Relaxed structures: I4/mmm Ba2HfS4(001) on Fm-3m GeTe(100)

4 cells of Ba2HfS4(001) on 5 of GeTe(100), with [100] along [01-3]; the film is strained by −4.5% and −4.5% in the plane and +2.6% along its normal. The learned potential PET-MAD placed the film on the substrate, for up to three pairs of terminations. DFT then relaxed up to 6 Å on each side of the interface, with the rest of the substrate held and the rest of the film rigid, and the same atoms of each slab alone.

The interface (24 Ba, 40 Ge, 12 Hf, 48 S and 40 Te atoms), relaxed in r2SCAN+rVV10:
164
Lattice="4.2036 8.4071 0 -8.4071 4.2036 0 0 0 60.48" pbc="T T F"
Te -4.203 4.084 7.414
Te 0.001 4.084 7.414
Te -4.203 8.287 7.414
Te 0.001 8.288 7.414
Te -4.203 12.491 7.414
Ge -2.101 2.268 7.586
Ge -6.304 6.472 7.586
Ge -2.101 6.472 7.586
Ge 2.103 6.472 7.586
Ge -2.101 10.676 7.586
Ge -0.004 0.092 10.249
Ge -4.208 4.295 10.249
Ge -0.004 4.295 10.249
Ge -4.208 8.499 10.249
Ge -0.004 8.499 10.249
Te -2.101 2.001 10.368
Te -6.305 6.205 10.368
Te -2.101 6.205 10.368
Te 2.102 6.205 10.368
Te -2.101 10.408 10.368
Te 0 0 13.391
Ge -2.102 2.102 13.391
Te -4.204 4.204 13.391
Te 0 4.204 13.391
Ge -6.305 6.305 13.391
Ge -2.102 6.305 13.391
Ge 2.102 6.305 13.391
Te -4.204 8.407 13.391
Te 0 8.407 13.391
Ge -2.102 10.509 13.391
Ge 0 0 16.363
Te -2.102 2.102 16.363
Ge -4.204 4.204 16.363
Ge 0 4.204 16.363
Te -6.305 6.305 16.363
Te -2.102 6.305 16.363
Te 2.102 6.305 16.363
Ge -4.204 8.407 16.363
Ge 0 8.407 16.363
Te -2.102 10.509 16.363
Te 0 0 19.336
Ge -2.102 2.102 19.336
Te -4.204 4.204 19.336
Te 0 4.204 19.336
Ge -6.305 6.305 19.336
Ge -2.102 6.305 19.336
Ge 2.102 6.305 19.336
Te -4.204 8.407 19.336
Te 0 8.407 19.336
Ge -2.102 10.509 19.336
Ge 0 0 22.308
Te -2.102 2.102 22.308
Ge -4.204 4.204 22.308
Ge 0 4.204 22.308
Te -6.305 6.305 22.308
Te -2.102 6.305 22.308
Te 2.102 6.305 22.308
Ge -4.204 8.407 22.308
Ge 0 8.407 22.308
Te -2.102 10.509 22.308
Te -4.187 4.215 25.248
Te 0.012 0.041 25.345
Ge -2.173 2.031 25.434
Te 0.015 4.214 25.39
Ge -2.123 6.136 25.398
Ge -6.234 6.175 25.373
Ge 2.104 6.213 25.446
Te -4.185 8.445 25.361
Te -0.01 8.441 25.373
Ge -2.079 10.486 25.414
Ge -0.083 8.212 28.135
Ge -4.147 8.303 28.122
Ge -4.258 12.499 28.107
Ge 0.067 3.953 28.157
Te 2.105 6.339 28.225
Te -2.059 2.123 28.291
Te -6.267 6.287 28.253
Te -2.125 6.32 28.251
Te -2.089 10.519 28.292
Ge -4.208 4.045 28.805
S -4.177 4.061 31.129
S 0.047 1.966 31.618
Ba -0.992 5.167 31.585
Ba -5.261 7.247 31.627
S -2.059 8.273 31.619
Ba 1.137 9.298 31.591
Ba -3.144 11.379 31.633
S 2.141 6.158 31.682
Hf 0.038 1.965 34.133
S -1.828 3.571 34.104
S -6.492 4.57 34.124
S -3.658 6.394 34.116
Hf -2.056 8.265 34.134
S -0.454 10.136 34.112
S 1.627 3.789 34.214
Hf 2.142 6.166 34.235
S -0.236 6.672 34.197
S 2.654 8.544 34.195
S -3.889 9.848 34.212
Hf -4.161 4.061 34.515
Ba -1.007 5.114 36.659
Ba -5.21 7.216 36.659
Ba 1.095 9.318 36.659
Ba -3.109 11.42 36.659
S 0.043 1.959 36.934
S -4.16 4.061 36.934
S 2.145 6.163 36.934
S -2.058 8.265 36.934
S -1.008 5.111 39.783
S -5.212 7.213 39.783
S 1.094 9.315 39.783
S -3.11 11.416 39.783
Ba 0.044 1.961 40.056
Ba -4.16 4.062 40.056
Ba 2.146 6.164 40.056
Ba -2.058 8.266 40.056
S -2.058 3.011 42.395
S 1.094 4.063 42.395
S -6.261 5.112 42.395
Hf -1.008 5.113 42.399
S -3.109 6.165 42.395
Hf -5.212 7.215 42.399
S 0.044 7.214 42.395
S 3.196 8.266 42.395
S -4.16 9.316 42.395
Hf 1.093 9.316 42.399
S -1.007 10.368 42.395
Hf -3.11 11.418 42.399
Ba 0.044 1.962 44.737
Ba -4.16 4.063 44.737
Ba 2.146 6.165 44.737
Ba -2.058 8.267 44.737
S -1.007 5.112 45.011
S -5.211 7.214 45.011
S 1.094 9.316 45.011
S -3.109 11.417 45.011
S 0.043 1.959 47.86
S -4.161 4.06 47.86
S 2.145 6.162 47.86
S -2.059 8.264 47.86
Ba -1.007 5.113 48.133
Ba -5.211 7.215 48.133
Ba 1.095 9.317 48.133
Ba -3.109 11.419 48.133
Hf 0.04 1.957 50.511
S -2.061 3.007 50.457
Hf -4.164 4.059 50.511
S 1.097 4.056 50.457
S -6.265 5.109 50.457
S -3.107 6.158 50.457
Hf 2.141 6.161 50.511
S 0.04 7.211 50.457
Hf -2.062 8.263 50.511
S 3.199 8.259 50.457
S -4.163 9.312 50.457
S -1.005 10.361 50.457
Ba -1.008 5.111 52.711
Ba -5.211 7.213 52.711
Ba 1.094 9.315 52.711
Ba -3.11 11.417 52.711
S 0.046 1.957 53.087
S -4.158 4.059 53.087
S 2.147 6.161 53.087
S -2.056 8.263 53.087

The strained slab of I4/mmm Ba2HfS4(001) alone (24 Ba, 12 Hf and 48 S atoms), relaxed in r2SCAN+rVV10:
84
Lattice="4.2036 8.4071 0 -8.4071 4.2036 0 0 0 34.56" pbc="T T F"
S 0.051 1.964 6.544
S -4.151 4.065 6.543
S 2.154 6.166 6.543
S -2.051 8.269 6.544
Ba -1 5.116 6.676
Ba -5.205 7.217 6.676
Ba 1.102 9.319 6.677
Ba -3.102 11.42 6.676
S -1.787 3.54 9.139
S 1.627 3.803 9.139
S -6.516 4.592 9.137
S -3.626 6.43 9.138
S -0.211 6.694 9.137
S 2.679 8.532 9.138
S -3.889 9.846 9.14
S -0.474 10.108 9.138
Hf 0.052 1.964 9.158
Hf -4.151 4.066 9.157
Hf 2.154 6.168 9.157
Hf -2.05 8.269 9.158
Ba -0.998 5.119 11.589
Ba -5.201 7.221 11.589
Ba 1.104 9.323 11.589
Ba -3.1 11.425 11.589
S 0.052 1.964 11.864
S -4.151 4.066 11.864
S 2.154 6.168 11.864
S -2.049 8.27 11.864
S -0.999 5.116 14.713
S -5.203 7.218 14.713
S 1.103 9.32 14.713
S -3.101 11.421 14.713
Ba 0.053 1.966 14.986
Ba -4.151 4.067 14.986
Ba 2.155 6.169 14.986
Ba -2.049 8.271 14.986
S -2.049 3.016 17.325
S 1.103 4.068 17.326
S -6.252 5.117 17.325
Hf -0.999 5.118 17.329
S -3.1 6.169 17.326
Hf -5.203 7.22 17.329
S 0.053 7.219 17.325
S 3.205 8.271 17.326
S -4.151 9.321 17.325
Hf 1.102 9.321 17.329
S -0.999 10.373 17.326
Hf -3.101 11.423 17.329
Ba 0.053 1.967 19.667
Ba -4.151 4.068 19.667
Ba 2.155 6.17 19.667
Ba -2.049 8.272 19.667
S -0.999 5.117 19.941
S -5.202 7.219 19.941
S 1.103 9.32 19.941
S -3.1 11.422 19.941
S 0.052 1.963 22.79
S -4.152 4.065 22.79
S 2.154 6.167 22.79
S -2.05 8.269 22.79
Ba -0.998 5.118 23.064
Ba -5.202 7.22 23.064
Ba 1.104 9.322 23.064
Ba -3.1 11.424 23.064
Hf 0.048 1.962 25.442
S -2.053 3.012 25.387
Hf -4.155 4.064 25.442
S 1.106 4.061 25.387
S -6.256 5.114 25.387
S -3.098 6.163 25.387
Hf 2.15 6.166 25.442
S 0.049 7.216 25.387
Hf -2.053 8.268 25.442
S 3.208 8.264 25.387
S -4.154 9.317 25.387
S -0.996 10.366 25.387
Ba -0.999 5.116 27.641
Ba -5.202 7.218 27.641
Ba 1.103 9.32 27.641
Ba -3.101 11.422 27.641
S 0.055 1.962 28.017
S -4.149 4.064 28.017
S 2.156 6.166 28.017
S -2.047 8.268 28.017
